Relaxed structures: GaAs/In0.4375Al0.4375Ga0.125As0.0625P0.9375 on GaAs(001)

Each layer is strained to the substrate's lattice, and an alloy is one quasirandom cell.

Bulk In0.4375Al0.4375Ga0.125As0.0625P0.9375, strained in its (001) plane (7 Al, 1 As, 2 Ga, 7 In and 15 P atoms), relaxed in r2SCAN+rVV10:
32
Lattice="7.9917 0 0 0 7.9917 0 0 0 11.2978" pbc="T T T"
Al 4.04 4.006 0.72
Ga 7.937 4.008 0.719
Al 4.045 7.984 0.727
In 7.939 7.975 0.734
P 2 4.08 1.969
P 5.982 3.989 2.107
P 2.112 7.903 2.077
P 5.872 0.009 2.217
Al 2.078 5.957 3.429
Al 5.925 5.963 3.449
In 2.035 2.03 3.477
Al 5.962 2.03 3.484
As 0 5.996 4.733
P 7.885 1.998 4.824
P 4.112 2.103 4.94
P 4.011 5.877 4.852
Al 4.045 4.006 6.33
In 4.054 7.97 6.329
In 7.932 0.018 6.367
In 7.934 3.982 6.364
P 2.11 3.992 7.661
P 2.005 0.005 7.78
P 5.871 4.008 7.866
P 5.983 0.001 7.985
In 2.037 2.037 9.244
In 2.035 5.956 9.236
Al 5.962 5.966 9.24
Ga 5.952 2.038 9.255
P 7.897 2.103 10.619
P 7.888 5.884 10.594
P 4.092 2.001 10.73
P 4.11 5.994 10.707

A superlattice of the two layers (12 Al, 26 As, 27 Ga, 9 In and 22 P atoms), relaxed in r2SCAN:
96
Lattice="7.9917 0 0 0 7.9917 0 0 0 33.901" pbc="T T T"
Ga 7.979 0.021 0.677
Ga 4.005 4.009 0.677
Ga 7.979 3.973 0.686
Ga 4.004 7.976 0.651
As 2.002 0.006 2.074
As 1.998 3.989 2.087
As 5.99 4.008 2.111
As 5.985 7.977 2.099
Ga 2.005 1.995 3.508
Ga 5.985 1.995 3.507
Ga 1.995 5.995 3.495
Ga 5.995 5.995 3.53
As -0.001 1.996 4.92
As 3.995 1.996 4.935
As 0.008 5.995 4.931
As 3.987 5.994 4.93
Ga 0.002 0.002 6.345
Ga 0.002 3.994 6.345
Ga 3.994 3.997 6.351
Ga 3.994 7.99 6.351
As 1.995 0 7.766
As 1.996 3.995 7.769
As 5.996 3.997 7.766
As 5.997 7.991 7.763
Ga 1.997 1.996 9.183
Ga 5.996 1.996 9.182
Ga 1.996 5.996 9.185
Ga 5.997 5.996 9.185
As 0.002 1.996 10.604
As 3.995 1.991 10.594
As 0.001 5.995 10.609
As 3.996 6.001 10.599
Ga 0.003 0.003 12.03
Ga 3.995 0.003 12.03
Ga 0.003 3.993 12.024
Ga 3.995 3.992 11.998
As 5.997 0.01 13.448
As 2.015 3.994 13.428
As 5.98 3.988 13.419
As 1.998 0.002 13.458
Ga 5.981 5.982 14.832
Ga 2.014 2.011 14.868
Ga 5.983 2.012 14.87
Ga 2.021 5.98 14.862
As 7.981 5.916 16.221
As 3.997 1.994 16.317
As 0.005 2.076 16.263
As 4.018 5.998 16.294
Al 4.01 4.005 17.718
Ga 7.979 4.017 17.737
Al 4.012 7.983 17.74
In 7.977 7.972 17.794
P 2.013 4.086 19.026
P 5.981 3.99 19.087
P 5.864 0.009 19.215
P 2.128 7.9 19.153
In 2.04 2.036 20.535
Al 5.96 2.033 20.492
Al 2.087 5.955 20.489
Al 5.92 5.96 20.456
As 7.98 5.994 21.765
P 7.873 1.999 21.858
P 4.026 5.874 21.895
P 4.128 2.105 21.979
In 7.923 0.015 23.407
Al 4.051 4.004 23.375
In 7.926 3.984 23.406
In 4.058 7.971 23.371
P 2.11 3.992 24.703
P 2.003 0.005 24.824
P 5.869 4.008 24.918
P 5.981 0.001 25.04
In 2.04 2.039 26.296
Ga 5.949 2.041 26.311
In 2.04 5.954 26.29
Al 5.958 5.964 26.296
P 7.885 5.875 27.646
P 7.895 2.111 27.672
P 4.093 2.003 27.797
P 4.113 5.991 27.776
Al 4.043 4.005 29.099
Ga 7.93 4.009 29.089
Al 4.05 7.984 29.097
In 7.932 7.975 29.066
P 1.995 4.08 30.339
P 2.092 7.903 30.413
P 5.982 3.988 30.507
P 5.893 0.01 30.584
In 2.009 2.016 31.827
Al 2.055 5.974 31.779
Al 5.935 5.978 31.839
Al 5.977 2.014 31.88
As 0.012 5.991 33.166
P 3.982 5.973 33.2
P 4.079 2.013 33.288
P 7.905 1.999 33.261
